Relaxed surfaces of MnCoN2 (I-42d)

Miller indices refer to the conventional cell with roughly a = 4.3 Å, c = 8.7 Å. A slab's termination, or an adsorbate's site, needn't be the most stable one. Unless it was free, the lattice is the bulk crystal's, which may come from another functional.

A (112) slab (8 Co, 8 Mn and 16 N atoms), relaxed in r2SCAN with the first 16 atoms held:
32
Lattice="5.341 0 0 0 6.1233 0 0 0 22.4674" pbc="T T F"
N 0.967 1.637 6.067
N 3.492 3.129 6.072
N 0.822 4.525 6.072
N 3.637 6.018 6.067
Co 4.456 1.543 6.527
Co 1.786 6.111 6.527
Mn 1.744 3.064 6.556
Mn 4.415 4.59 6.556
N 1.798 3.02 8.399
N 4.468 4.634 8.399
N 1.75 0.042 8.467
N 4.421 1.489 8.467
Mn 0 0 9.06
Mn 2.671 1.531 9.06
Co 0 3.062 9.06
Co 2.671 4.592 9.06
N 2.707 1.566 10.915
N 0.036 6.088 10.915
N 5.277 3.083 10.97
N 2.606 4.571 10.97
Co 0.914 1.566 11.582
Mn 3.532 3.093 11.591
Mn 0.862 4.562 11.591
Co 3.584 6.089 11.582
N 0.742 1.536 13.532
N 3.628 3.135 13.493
N 0.957 4.519 13.493
N 3.413 6.118 13.532
Co 1.852 2.93 13.859
Co 4.522 4.724 13.859
Mn 1.649 0.019 14.044
Mn 4.319 1.512 14.044

A (112) slab with H added as an adsorbate (16 Co, 1 H, 16 Mn and 32 N atoms, net moment 1 μB), relaxed in r2SCAN with the first 32 atoms held:
65
Lattice="5.341 6.1233 0 -5.341 6.1233 0 0 0 22.4674" pbc="T T F"
N 0.967 1.637 6.067
N -1.849 3.129 6.072
N 0.822 4.525 6.072
N -1.704 6.018 6.067
N 3.637 6.018 6.067
N 0.967 7.76 6.067
N -1.849 9.253 6.072
N 0.822 10.648 6.072
Co -0.885 1.543 6.527
Co -3.555 6.111 6.527
Co 1.786 6.111 6.527
Co -0.885 7.667 6.527
Mn 1.744 3.064 6.556
Mn -0.926 4.59 6.556
Mn 1.744 9.188 6.556
Mn -0.926 10.713 6.556
N 1.798 3.02 8.399
N -0.873 4.634 8.399
N 1.798 9.143 8.399
N -0.873 10.758 8.399
N -0.92 1.489 8.467
N -3.591 6.165 8.467
N 1.75 6.165 8.467
N -0.92 7.612 8.467
Mn 0 0 9.06
Co 0 3.062 9.06
Co -2.671 4.592 9.06
Co 2.671 4.592 9.06
Mn 0 6.123 9.06
Mn -2.671 7.654 9.06
Mn 2.671 7.654 9.06
Co 0 9.185 9.06
N 0.03 6.097 10.916
N -2.628 7.707 10.912
N 2.697 7.694 10.917
N 0.026 12.205 10.911
N -0.077 3.074 10.971
N -2.76 4.571 10.962
N 2.598 4.579 10.973
N -0.067 9.243 10.971
Co 0.918 1.561 11.567
Mn -1.827 3.101 11.582
Mn 0.844 4.559 11.588
Co -1.774 6.086 11.565
Co 3.575 6.098 11.584
Co 0.902 7.706 11.578
Mn -1.812 9.232 11.579
Mn 0.854 10.711 11.65
N 0.79 1.482 13.509
N -1.717 3.136 13.473
N 0.939 4.549 13.494
N -1.97 6.129 13.514
N 3.414 6.143 13.534
N 0.744 7.698 13.532
N -1.736 9.255 13.469
N 0.947 10.71 13.576
Co 1.814 2.954 13.822
Co -0.844 4.742 13.825
Co 1.845 9.104 13.867
Co -0.855 10.833 13.86
Mn -0.989 1.525 14.044
Mn 1.645 6.169 14.024
Mn -1.025 7.642 14.037
Mn -3.661 6.151 14.095
H -3.606 6.213 15.665

A (112) slab (16 Co, 16 Mn and 32 N atoms), relaxed in r2SCAN with the first 32 atoms held:
64
Lattice="5.341 6.1233 0 -5.341 6.1233 0 0 0 22.4674" pbc="T T F"
N 0.967 1.637 6.067
N -1.849 3.129 6.072
N 0.822 4.525 6.072
N -1.704 6.018 6.067
N 3.637 6.018 6.067
N 0.967 7.76 6.067
N -1.849 9.253 6.072
N 0.822 10.648 6.072
Co -0.885 1.543 6.527
Co -3.555 6.111 6.527
Co 1.786 6.111 6.527
Co -0.885 7.667 6.527
Mn 1.744 3.064 6.556
Mn -0.926 4.59 6.556
Mn 1.744 9.188 6.556
Mn -0.926 10.713 6.556
N 1.798 3.02 8.399
N -0.873 4.634 8.399
N 1.798 9.143 8.399
N -0.873 10.758 8.399
N -0.92 1.489 8.467
N -3.591 6.165 8.467
N 1.75 6.165 8.467
N -0.92 7.612 8.467
Mn 0 0 9.06
Co 0 3.062 9.06
Co -2.671 4.592 9.06
Co 2.671 4.592 9.06
Mn 0 6.123 9.06
Mn -2.671 7.654 9.06
Mn 2.671 7.654 9.06
Co 0 9.185 9.06
N -5.309 6.087 10.917
N 0.031 6.087 10.916
N -2.641 7.693 10.916
N 2.7 7.692 10.916
N -0.073 3.085 10.971
N -2.745 4.572 10.971
N 2.599 4.572 10.971
N -0.072 9.21 10.971
Co 0.907 1.568 11.582
Mn -1.818 3.096 11.593
Mn 0.854 4.561 11.593
Co -1.765 6.091 11.58
Co 3.578 6.091 11.581
Co 0.906 7.69 11.581
Mn -1.816 9.219 11.593
Mn 0.854 10.685 11.597
N 0.724 1.539 13.532
N -1.722 3.139 13.495
N 0.95 4.52 13.495
N -1.94 6.122 13.528
N 3.399 6.121 13.53
N 0.728 7.664 13.53
N -1.723 9.263 13.493
N 0.946 10.646 13.497
Co 1.841 2.927 13.859
Co -0.827 4.731 13.857
Co 1.842 9.055 13.857
Co -0.829 10.854 13.86
Mn -1.038 1.514 14.044
Mn -3.704 6.148 14.042
Mn 1.635 6.147 14.042
Mn -1.034 7.638 14.039

A (112) slab with S added as an adsorbate (16 Co, 16 Mn, 32 N and 1 S atoms, net moment 2 μB), relaxed in r2SCAN with the first 32 atoms held:
65
Lattice="5.341 6.1233 0 -5.341 6.1233 0 0 0 22.4674" pbc="T T F"
N 0.967 1.637 6.067
N -1.849 3.129 6.072
N 0.822 4.525 6.072
N -1.704 6.018 6.067
N 3.637 6.018 6.067
N 0.967 7.76 6.067
N -1.849 9.253 6.072
N 0.822 10.648 6.072
Co -0.885 1.543 6.527
Co -3.555 6.111 6.527
Co 1.786 6.111 6.527
Co -0.885 7.667 6.527
Mn 1.744 3.064 6.556
Mn -0.926 4.59 6.556
Mn 1.744 9.188 6.556
Mn -0.926 10.713 6.556
N 1.798 3.02 8.399
N -0.873 4.634 8.399
N 1.798 9.143 8.399
N -0.873 10.758 8.399
N -0.92 1.489 8.467
N -3.591 6.165 8.467
N 1.75 6.165 8.467
N -0.92 7.612 8.467
Mn 0 0 9.06
Co 0 3.062 9.06
Co -2.671 4.592 9.06
Co 2.671 4.592 9.06
Mn 0 6.123 9.06
Mn -2.671 7.654 9.06
Mn 2.671 7.654 9.06
Co 0 9.185 9.06
N 0.023 6.075 10.924
N -2.624 7.691 10.914
N 2.679 7.718 10.899
N 0.036 12.177 10.908
N -0.083 3.076 10.962
N 2.572 4.542 10.965
N -2.741 4.565 10.982
N -0.095 9.21 10.976
Co 0.915 1.545 11.524
Co 3.551 6.107 11.492
Mn 0.86 10.657 11.543
Mn -1.818 3.087 11.648
Mn 0.833 4.541 11.582
Co -1.773 6.079 11.608
Co 0.884 7.693 11.592
Mn -1.832 9.211 11.653
N 0.77 1.484 13.435
N 3.395 6.157 13.386
N 0.893 10.659 13.353
N 0.913 4.528 13.473
N -1.669 2.999 13.556
N -2.036 6.108 13.576
N 0.75 7.684 13.562
N -1.729 9.254 13.57
Co 1.812 2.936 13.823
Co -0.905 4.685 13.782
Co 1.856 9.126 13.79
Mn 1.665 6.144 13.962
Mn -1.038 7.595 14.017
Co -0.872 10.868 14.054
Mn -0.928 1.391 14.162
Mn -3.799 6.087 14.173
S 5.221 6.056 15.851
